Relaxed structures: F-43m InP(100) on P-3m1 CaMg2N2(0001)

6 cells of InP(100) on 10 of CaMg2N2(0001), with [010] along [1-100]; the film is strained by +3.7% and −0.2% in the plane and −2.0% along its normal. The learned potential PET-MAD placed the film on the substrate, for up to three pairs of terminations. DFT then relaxed up to 6 Å on each side of the interface, with the rest of the substrate held and the rest of the film rigid, and the same atoms of each slab alone.

The interface (30 Ca, 48 In, 60 Mg, 60 N and 48 P atoms), relaxed in r2SCAN+rVV10:
246
Lattice="0 6.1023 0 -17.6157 0 0 0 0 53.76" pbc="T T F"
Mg -15.854 1.019 7.053
Mg -12.331 1.019 7.053
Mg -8.808 1.019 7.053
Mg -5.285 1.019 7.053
Mg -1.761 1.019 7.053
Mg -14.092 4.07 7.053
Mg -10.569 4.07 7.053
Mg -7.046 4.07 7.053
Mg -3.523 4.07 7.053
Mg 0 4.07 7.053
N -14.092 2.035 7.644
N -10.569 2.035 7.644
N -7.046 2.035 7.644
N -3.522 2.035 7.644
N 0.001 2.035 7.644
N -15.853 5.086 7.644
N -12.33 5.086 7.644
N -8.807 5.086 7.644
N -5.284 5.086 7.644
N -1.761 5.086 7.644
Ca -17.609 0.004 9.246
Ca -14.086 0.004 9.246
Ca -10.563 0.004 9.246
Ca -7.04 0.004 9.246
Ca -3.517 0.004 9.246
Ca -15.847 3.055 9.246
Ca -12.324 3.055 9.246
Ca -8.801 3.055 9.246
Ca -5.278 3.055 9.246
Ca -1.755 3.055 9.246
N -15.853 1.017 10.872
N -12.33 1.017 10.872
N -8.807 1.017 10.872
N -5.284 1.017 10.872
N -1.761 1.017 10.872
N -14.092 4.068 10.872
N -10.568 4.068 10.872
N -7.045 4.068 10.872
N -3.522 4.068 10.872
N 0.001 4.068 10.872
Mg -14.092 2.034 11.417
Mg -10.569 2.034 11.417
Mg -7.046 2.034 11.417
Mg -3.522 2.034 11.417
Mg 0.001 2.034 11.417
Mg -15.853 5.085 11.417
Mg -12.33 5.085 11.417
Mg -8.807 5.085 11.417
Mg -5.284 5.085 11.417
Mg -1.761 5.085 11.417
Mg -15.854 1.017 13.106
Mg -12.331 1.017 13.106
Mg -8.808 1.017 13.106
Mg -5.285 1.017 13.106
Mg -1.762 1.017 13.106
Mg -14.093 4.068 13.106
Mg -10.569 4.068 13.106
Mg -7.046 4.068 13.106
Mg -3.523 4.068 13.106
Mg 0 4.068 13.106
N -14.093 2.034 13.664
N -10.569 2.034 13.664
N -7.046 2.034 13.664
N -3.523 2.034 13.664
N 0 2.034 13.664
N -15.854 5.085 13.664
N -12.331 5.085 13.664
N -8.808 5.085 13.664
N -5.285 5.085 13.664
N -1.762 5.085 13.664
Ca -14.093 0 15.281
Ca -10.569 0 15.281
Ca -7.046 0 15.281
Ca -3.523 0 15.281
Ca 0 0 15.281
Ca -15.854 3.051 15.281
Ca -12.331 3.051 15.281
Ca -8.808 3.051 15.281
Ca -5.285 3.051 15.281
Ca -1.762 3.051 15.281
N -15.854 1.017 16.897
N -12.331 1.017 16.897
N -8.808 1.017 16.897
N -5.285 1.017 16.897
N -1.762 1.017 16.897
N -14.093 4.068 16.897
N -10.569 4.068 16.897
N -7.046 4.068 16.897
N -3.523 4.068 16.897
N 0 4.068 16.897
Mg -14.093 2.034 17.456
Mg -10.569 2.034 17.456
Mg -7.046 2.034 17.456
Mg -3.523 2.034 17.456
Mg 0 2.034 17.456
Mg -15.854 5.085 17.456
Mg -12.331 5.085 17.456
Mg -8.808 5.085 17.456
Mg -5.285 5.085 17.456
Mg -1.762 5.085 17.456
Mg -8.804 1.013 19.143
Mg -5.279 1.043 19.141
Mg -1.772 1.02 19.129
Mg -10.564 4.047 19.143
Mg -17.604 4.065 19.147
Mg -3.53 4.068 19.142
Mg -15.842 1.037 19.163
Mg -12.348 1.004 19.156
Mg -14.101 4.069 19.167
Mg -7.034 4.07 19.154
N -10.586 2.024 19.731
N -7.052 2.04 19.691
N -3.521 2.045 19.71
N -0.003 2.038 19.682
N -15.838 5.097 19.71
N -12.324 5.057 19.748
N -8.824 5.074 19.694
N -5.273 5.1 19.7
N -1.77 5.082 19.684
N -14.072 2.046 19.753
Ca -10.576 0.012 21.239
Ca -0.035 0.03 21.227
Ca -6.994 0.037 21.268
Ca -3.538 0.049 21.291
Ca -12.321 2.984 21.335
Ca -8.721 2.996 21.323
Ca -1.72 3.022 21.29
Ca -14.117 0.039 21.37
Ca -15.905 3.058 21.419
Ca -5.297 3.06 21.416
N -8.796 0.983 22.73
N -1.749 0.983 22.717
N -12.317 0.971 22.774
N -15.871 1.104 22.831
N -5.272 1.066 22.821
N -7.024 4.08 22.799
N -0.044 4.064 22.761
N -10.494 3.948 23.341
N -3.528 4.083 23.326
N -14.197 4.152 23.416
Mg -8.644 5.168 23.407
Mg -10.541 1.787 23.506
Mg -1.637 5.152 23.499
Mg -16.145 5.301 23.534
Mg -3.438 1.837 23.583
Mg -7.067 2.041 23.635
Mg -0.088 2.038 23.568
Mg -5.438 5.242 23.628
Mg -14.043 1.869 23.681
Mg -12.294 5.196 23.783
In -9.985 3.811 25.509
In -14.873 3.955 25.517
In -3.633 3.961 25.514
P -8.111 2.269 26.143
P -16.877 5.401 26.126
P -2.061 2.143 26.157
P -5.377 5.531 26.283
P -13.639 2.007 26.357
P -11.414 5.611 26.357
In -0.692 3.823 27.646
In -15.452 0.776 27.702
In -9.574 0.784 27.693
In -3.674 0.806 27.716
In -6.692 3.819 27.696
In -12.504 3.811 27.878
P -2.208 5.328 29.131
P -16.907 2.296 29.158
P -11 2.28 29.214
P -5.186 2.31 29.153
P -14.02 5.355 29.214
P -8.136 5.355 29.16
In -12.513 0.771 30.613
In -6.641 0.771 30.613
In -0.769 0.771 30.613
In -15.449 3.822 30.613
In -9.577 3.822 30.613
In -3.705 3.822 30.613
P -13.981 2.296 32.055
P -8.109 2.296 32.055
P -2.237 2.296 32.055
P -16.917 5.347 32.055
P -11.045 5.347 32.055
P -5.173 5.347 32.055
In -15.449 0.771 33.497
In -9.577 0.771 33.497
In -3.705 0.771 33.497
In -12.513 3.822 33.497
In -6.641 3.822 33.497
In -0.769 3.822 33.497
P -16.917 2.296 34.94
P -11.045 2.296 34.94
P -5.173 2.296 34.94
P -13.981 5.347 34.94
P -8.109 5.347 34.94
P -2.237 5.347 34.94
In -12.513 0.771 36.382
In -6.641 0.771 36.382
In -0.769 0.771 36.382
In -15.449 3.822 36.382
In -9.577 3.822 36.382
In -3.705 3.822 36.382
P -13.981 2.296 37.824
P -8.109 2.296 37.824
P -2.237 2.296 37.824
P -16.917 5.347 37.824
P -11.045 5.347 37.824
P -5.173 5.347 37.824
In -15.449 0.771 39.266
In -9.577 0.771 39.266
In -3.705 0.771 39.266
In -12.513 3.822 39.266
In -6.641 3.822 39.266
In -0.769 3.822 39.266
P -16.917 2.296 40.709
P -11.045 2.296 40.709
P -5.173 2.296 40.709
P -13.981 5.347 40.709
P -8.109 5.347 40.709
P -2.237 5.347 40.709
In -12.513 0.771 42.151
In -6.641 0.771 42.151
In -0.769 0.771 42.151
In -15.449 3.822 42.151
In -9.577 3.822 42.151
In -3.705 3.822 42.151
P -13.971 2.296 43.588
P -8.099 2.296 43.588
P -2.227 2.296 43.588
P -16.928 5.345 43.587
P -11.056 5.345 43.587
P -5.185 5.345 43.587
In -15.453 0.774 45.026
In -9.582 0.774 45.026
In -3.71 0.774 45.026
In -12.521 3.828 45.062
In -6.649 3.828 45.062
In -0.777 3.828 45.062
P -16.717 2.485 46.568
P -10.846 2.485 46.568
P -4.974 2.485 46.568
P -14.183 5.177 46.57
P -8.311 5.177 46.57
P -2.439 5.177 46.57
In -12.509 0.774 46.75
In -6.637 0.774 46.75
In -0.765 0.774 46.75

The strained slab of F-43m InP(100) alone (48 In and 48 P atoms), relaxed in r2SCAN+rVV10:
96
Lattice="0 6.1023 0 -17.6157 0 0 0 0 34.56" pbc="T T F"
In -15.443 3.83 6.846
In -9.571 3.831 6.847
In -3.698 3.832 6.847
P -13.777 2.13 7.072
P -7.905 2.131 7.074
P -2.033 2.132 7.072
P -17.109 5.53 7.072
P -11.237 5.531 7.074
P -5.364 5.532 7.073
In -15.443 0.779 8.59
In -9.57 0.78 8.591
In -3.698 0.781 8.591
In -12.507 3.83 8.628
In -6.634 3.832 8.628
In -0.763 3.831 8.628
P -16.903 2.301 10.07
P -11.032 2.301 10.07
P -5.16 2.301 10.07
P -13.982 5.361 10.07
P -8.111 5.361 10.071
P -2.239 5.361 10.071
In -12.507 0.78 11.511
In -6.635 0.78 11.511
In -0.763 0.78 11.511
In -15.443 3.831 11.511
In -9.571 3.831 11.511
In -3.699 3.831 11.511
P -13.975 2.305 12.953
P -8.103 2.305 12.953
P -2.231 2.305 12.953
P -16.911 5.356 12.953
P -11.039 5.356 12.953
P -5.167 5.356 12.953
In -15.443 0.78 14.395
In -9.571 0.78 14.395
In -3.699 0.78 14.395
In -12.507 3.831 14.395
In -6.635 3.831 14.395
In -0.763 3.831 14.395
P -16.911 2.305 15.838
P -11.039 2.305 15.838
P -5.167 2.305 15.838
P -13.975 5.356 15.838
P -8.103 5.356 15.838
P -2.231 5.356 15.838
In -12.507 0.78 17.28
In -6.635 0.78 17.28
In -0.763 0.78 17.28
In -15.443 3.831 17.28
In -9.571 3.831 17.28
In -3.699 3.831 17.28
P -13.975 2.305 18.722
P -8.103 2.305 18.722
P -2.231 2.305 18.722
P -16.911 5.356 18.722
P -11.039 5.356 18.722
P -5.167 5.356 18.722
In -15.443 0.78 20.164
In -9.571 0.78 20.164
In -3.699 0.78 20.164
In -12.507 3.831 20.164
In -6.635 3.831 20.164
In -0.763 3.831 20.164
P -16.911 2.305 21.607
P -11.039 2.305 21.607
P -5.167 2.305 21.607
P -13.975 5.356 21.607
P -8.103 5.356 21.607
P -2.231 5.356 21.607
In -12.507 0.78 23.049
In -6.635 0.78 23.049
In -0.763 0.78 23.049
In -15.443 3.831 23.049
In -9.571 3.831 23.049
In -3.699 3.831 23.049
P -13.965 2.305 24.486
P -8.093 2.305 24.486
P -2.221 2.305 24.486
P -16.922 5.354 24.485
P -11.05 5.354 24.485
P -5.178 5.354 24.485
In -15.447 0.783 25.924
In -9.575 0.783 25.924
In -3.704 0.783 25.924
In -12.515 3.836 25.96
In -6.643 3.836 25.96
In -0.771 3.836 25.96
P -16.711 2.494 27.466
P -10.839 2.494 27.466
P -4.968 2.494 27.466
P -14.177 5.186 27.468
P -8.305 5.186 27.468
P -2.433 5.186 27.468
In -12.503 0.782 27.648
In -6.631 0.782 27.648
In -0.759 0.782 27.648

The interface (30 Ca, 48 In, 60 Mg, 60 N and 48 P atoms), relaxed in r2SCAN+rVV10:
246
Lattice="0 6.1023 0 -17.6157 0 0 0 0 56" pbc="T T F"
Mg -15.854 1.019 7.241
Mg -12.331 1.019 7.241
Mg -8.808 1.019 7.241
Mg -5.285 1.019 7.241
Mg -1.761 1.019 7.241
Mg -14.092 4.07 7.241
Mg -10.569 4.07 7.241
Mg -7.046 4.07 7.241
Mg -3.523 4.07 7.241
Mg 0 4.07 7.241
N -14.092 2.035 7.832
N -10.569 2.035 7.832
N -7.046 2.035 7.832
N -3.522 2.035 7.832
N 0.001 2.035 7.832
N -15.853 5.086 7.832
N -12.33 5.086 7.832
N -8.807 5.086 7.832
N -5.284 5.086 7.832
N -1.761 5.086 7.832
Ca -17.609 0.004 9.434
Ca -14.086 0.004 9.434
Ca -10.563 0.004 9.434
Ca -7.04 0.004 9.434
Ca -3.517 0.004 9.434
Ca -15.847 3.055 9.434
Ca -12.324 3.055 9.434
Ca -8.801 3.055 9.434
Ca -5.278 3.055 9.434
Ca -1.755 3.055 9.434
N -15.853 1.017 11.06
N -12.33 1.017 11.06
N -8.807 1.017 11.06
N -5.284 1.017 11.06
N -1.761 1.017 11.06
N -14.092 4.068 11.06
N -10.568 4.068 11.06
N -7.045 4.068 11.06
N -3.522 4.068 11.06
N 0.001 4.068 11.06
Mg -14.092 2.034 11.605
Mg -10.569 2.034 11.605
Mg -7.046 2.034 11.605
Mg -3.522 2.034 11.605
Mg 0.001 2.034 11.605
Mg -15.853 5.085 11.605
Mg -12.33 5.085 11.605
Mg -8.807 5.085 11.605
Mg -5.284 5.085 11.605
Mg -1.761 5.085 11.605
Mg -15.854 1.017 13.294
Mg -12.331 1.017 13.294
Mg -8.808 1.017 13.294
Mg -5.285 1.017 13.294
Mg -1.762 1.017 13.294
Mg -14.093 4.068 13.294
Mg -10.569 4.068 13.294
Mg -7.046 4.068 13.294
Mg -3.523 4.068 13.294
Mg 0 4.068 13.294
N -14.093 2.034 13.853
N -10.569 2.034 13.853
N -7.046 2.034 13.853
N -3.523 2.034 13.853
N 0 2.034 13.853
N -15.854 5.085 13.853
N -12.331 5.085 13.853
N -8.808 5.085 13.853
N -5.285 5.085 13.853
N -1.762 5.085 13.853
Ca -14.093 0 15.469
Ca -10.569 0 15.469
Ca -7.046 0 15.469
Ca -3.523 0 15.469
Ca 0 0 15.469
Ca -15.854 3.051 15.469
Ca -12.331 3.051 15.469
Ca -8.808 3.051 15.469
Ca -5.285 3.051 15.469
Ca -1.762 3.051 15.469
N -15.854 1.017 17.086
N -12.331 1.017 17.086
N -8.808 1.017 17.086
N -5.285 1.017 17.086
N -1.762 1.017 17.086
N -14.093 4.068 17.086
N -10.569 4.068 17.086
N -7.046 4.068 17.086
N -3.523 4.068 17.086
N 0 4.068 17.086
Mg -14.093 2.034 17.644
Mg -10.569 2.034 17.644
Mg -7.046 2.034 17.644
Mg -3.523 2.034 17.644
Mg 0 2.034 17.644
Mg -15.854 5.085 17.644
Mg -12.331 5.085 17.644
Mg -8.808 5.085 17.644
Mg -5.285 5.085 17.644
Mg -1.762 5.085 17.644
Mg -15.856 1.014 19.348
Mg -12.336 1.019 19.317
Mg -8.825 1.022 19.332
Mg -5.291 1.016 19.343
Mg -14.105 4.068 19.341
Mg -10.57 4.078 19.334
Mg -7.056 4.06 19.339
Mg -1.756 1.039 19.365
Mg -3.513 4.063 19.36
Mg -0.005 4.058 19.36
N -12.335 5.09 19.843
N -14.103 2.031 19.863
N -10.565 2.041 19.868
N -7.048 2.031 19.921
N -3.531 2.038 19.918
N -15.889 5.083 19.904
N -8.786 5.09 19.895
N -5.294 5.081 19.918
N -1.76 5.094 19.943
N -0.01 2.031 19.954
Ca -17.6 0.019 21.533
Ca -7.105 0.049 21.473
Ca -3.523 0.026 21.474
Ca -15.793 3.005 21.548
Ca -12.336 3.035 21.471
Ca -8.91 3.035 21.537
Ca -5.274 3.041 21.507
Ca -14.05 6.082 21.486
Ca -10.64 6.101 21.503
Ca -1.773 3.101 21.647
N -14.089 4.028 22.891
N -10.56 4.07 22.916
N -12.344 0.938 22.977
N -5.312 1.057 23.009
N -3.568 4.118 23.048
N -15.846 0.965 23.059
N -8.839 1.029 23.077
N -1.828 1.105 23.179
N -17.436 3.918 23.394
N -7.008 4.041 23.407
Mg -14.007 2.038 23.728
Mg -12.355 4.962 23.733
Mg -5.186 5.218 23.737
Mg -7.072 1.843 23.794
Mg -10.665 2.052 23.785
Mg -3.619 2.12 23.776
Mg -15.571 5.125 23.768
Mg -9.103 5.205 23.813
Mg -17.555 1.787 23.874
Mg -2.34 5.432 24.127
P -0.261 4.325 24.962
P -7.162 4.236 25.113
P -12.182 2.994 25.635
In -4.53 5.396 26.54
In -1.371 2.424 26.721
In -7.516 2.253 26.818
In -16.056 5.478 26.771
In -13.96 1.645 26.935
In -11.192 4.56 27.216
P -0.381 0.483 28.133
P -3.311 3.554 28.056
P -6.221 0.499 28.162
P -15.161 3.522 28.261
P -9.145 3.534 28.311
P -12.194 0.429 28.377
In -4.74 2.041 29.635
In -1.87 5.051 29.625
In -16.593 1.987 29.694
In -10.657 1.974 29.72
In -13.681 4.962 29.747
In -7.68 5.119 29.697
P -15.073 0.472 31.135
P -9.201 0.472 31.135
P -3.329 0.472 31.135
P -12.137 3.523 31.135
P -6.265 3.523 31.135
P -0.393 3.523 31.135
In -13.605 1.998 32.577
In -7.733 1.998 32.577
In -1.861 1.998 32.577
In -16.541 5.049 32.577
In -10.669 5.049 32.577
In -4.797 5.049 32.577
P -12.137 0.472 34.019
P -6.265 0.472 34.019
P -0.393 0.472 34.019
P -15.073 3.523 34.019
P -9.201 3.523 34.019
P -3.329 3.523 34.019
In -16.541 1.998 35.461
In -10.669 1.998 35.461
In -4.797 1.998 35.461
In -13.605 5.049 35.461
In -7.733 5.049 35.461
In -1.861 5.049 35.461
P -15.073 0.472 36.904
P -9.201 0.472 36.904
P -3.329 0.472 36.904
P -12.137 3.523 36.904
P -6.265 3.523 36.904
P -0.393 3.523 36.904
In -13.605 1.998 38.346
In -7.733 1.998 38.346
In -1.861 1.998 38.346
In -16.541 5.049 38.346
In -10.669 5.049 38.346
In -4.797 5.049 38.346
P -12.137 0.472 39.788
P -6.265 0.472 39.788
P -0.393 0.472 39.788
P -15.073 3.523 39.788
P -9.201 3.523 39.788
P -3.329 3.523 39.788
In -16.541 1.998 41.23
In -10.669 1.998 41.23
In -4.797 1.998 41.23
In -13.605 5.049 41.23
In -7.733 5.049 41.23
In -1.861 5.049 41.23
P -15.073 0.472 42.673
P -9.201 0.472 42.673
P -3.329 0.472 42.673
P -12.137 3.523 42.673
P -6.265 3.523 42.673
P -0.393 3.523 42.673
In -13.594 2.024 44.108
In -7.722 2.024 44.108
In -1.85 2.024 44.108
In -16.557 5.029 44.114
In -10.685 5.029 44.114
In -4.813 5.029 44.114
P -12.136 0.482 45.561
P -6.264 0.482 45.561
P -0.392 0.482 45.561
P -15.064 3.531 45.599
P -9.192 3.531 45.599
P -3.32 3.531 45.599
In -16.183 1.652 46.94
In -10.311 1.652 46.94
In -4.44 1.652 46.94
In -13.946 5.418 46.943
In -8.074 5.418 46.943
In -2.203 5.418 46.943
P -15.119 0.435 48.755
P -9.247 0.435 48.755
P -3.375 0.435 48.755

The strained slab of F-43m InP(100) alone (48 In and 48 P atoms), relaxed in r2SCAN+rVV10:
96
Lattice="0 6.1023 0 -17.6157 0 0 0 0 38.4" pbc="T T F"
P -12.283 3.619 7.333
P -6.422 3.624 7.333
P -0.56 3.635 7.333
In -13.383 2.439 9.138
In -7.513 2.436 9.138
In -1.641 2.436 9.138
In -17.026 4.761 9.142
In -11.153 4.764 9.142
In -5.281 4.76 9.141
P -6.398 0.549 10.501
P -0.526 0.55 10.502
P -12.272 0.551 10.501
P -15.208 3.596 10.544
P -9.336 3.597 10.544
P -3.464 3.595 10.545
In -16.669 2.055 11.99
In -10.797 2.055 11.989
In -4.926 2.054 11.989
In -13.748 5.143 11.986
In -7.876 5.143 11.986
In -2.005 5.143 11.986
P -15.21 0.546 13.432
P -9.338 0.546 13.432
P -3.466 0.546 13.432
P -12.274 3.597 13.432
P -6.402 3.597 13.432
P -0.53 3.597 13.432
In -13.742 2.071 14.874
In -7.87 2.071 14.874
In -1.998 2.071 14.874
In -16.678 5.123 14.874
In -10.806 5.123 14.874
In -4.934 5.123 14.874
P -12.274 0.546 16.317
P -6.402 0.546 16.317
P -0.53 0.546 16.317
P -15.21 3.597 16.317
P -9.338 3.597 16.317
P -3.466 3.597 16.317
In -16.678 2.071 17.759
In -10.806 2.071 17.759
In -4.934 2.071 17.759
In -13.742 5.123 17.759
In -7.87 5.123 17.759
In -1.998 5.123 17.759
P -15.21 0.546 19.201
P -9.338 0.546 19.201
P -3.466 0.546 19.201
P -12.274 3.597 19.201
P -6.402 3.597 19.201
P -0.53 3.597 19.201
In -13.742 2.071 20.643
In -7.87 2.071 20.643
In -1.998 2.071 20.643
In -16.678 5.123 20.643
In -10.806 5.123 20.643
In -4.934 5.123 20.643
P -12.274 0.546 22.086
P -6.402 0.546 22.086
P -0.53 0.546 22.086
P -15.21 3.597 22.086
P -9.338 3.597 22.086
P -3.466 3.597 22.086
In -16.678 2.071 23.528
In -10.806 2.071 23.528
In -4.934 2.071 23.528
In -13.742 5.123 23.528
In -7.87 5.123 23.528
In -1.998 5.123 23.528
P -15.21 0.546 24.97
P -9.338 0.546 24.97
P -3.466 0.546 24.97
P -12.274 3.597 24.97
P -6.402 3.597 24.97
P -0.53 3.597 24.97
In -13.732 2.098 26.406
In -7.86 2.098 26.406
In -1.988 2.098 26.406
In -16.695 5.103 26.411
In -10.823 5.103 26.411
In -4.951 5.103 26.411
P -12.274 0.556 27.858
P -6.402 0.556 27.858
P -0.53 0.556 27.858
P -15.201 3.605 27.896
P -9.329 3.605 27.896
P -3.458 3.605 27.896
In -16.321 1.726 29.238
In -10.449 1.726 29.238
In -4.577 1.726 29.238
In -14.084 5.492 29.24
In -8.212 5.492 29.24
In -2.34 5.492 29.24
P -15.256 0.508 31.053
P -9.384 0.508 31.053
P -3.512 0.508 31.053
